Relaxed crystal structures

Tl2ZnGeTe4 (I-42m), relaxed in HSE06:
{"group": "I-42m", "cell": {"a": 8.572, "c": 6.891}, "sites": [["Tl", "4c", 0, 0.5, 0], ["Zn", "2a", 0, 0, 0], ["Ge", "2b", 0, 0, 0.5], ["Te", "8i", 0.1663, 0.1663, 0.2606]]}

Hg2CdZnS4 (I-42m), relaxed in HSE06:
{"group": "I-42m", "cell": {"a": 5.793, "c": 11.522}, "sites": [["Hg", "4d", 0, 0.5, 0.25], ["Cd", "2a", 0, 0, 0], ["Zn", "2b", 0, 0, 0.5], ["S", "8i", 0.2361, 0.2361, 0.3824]]}
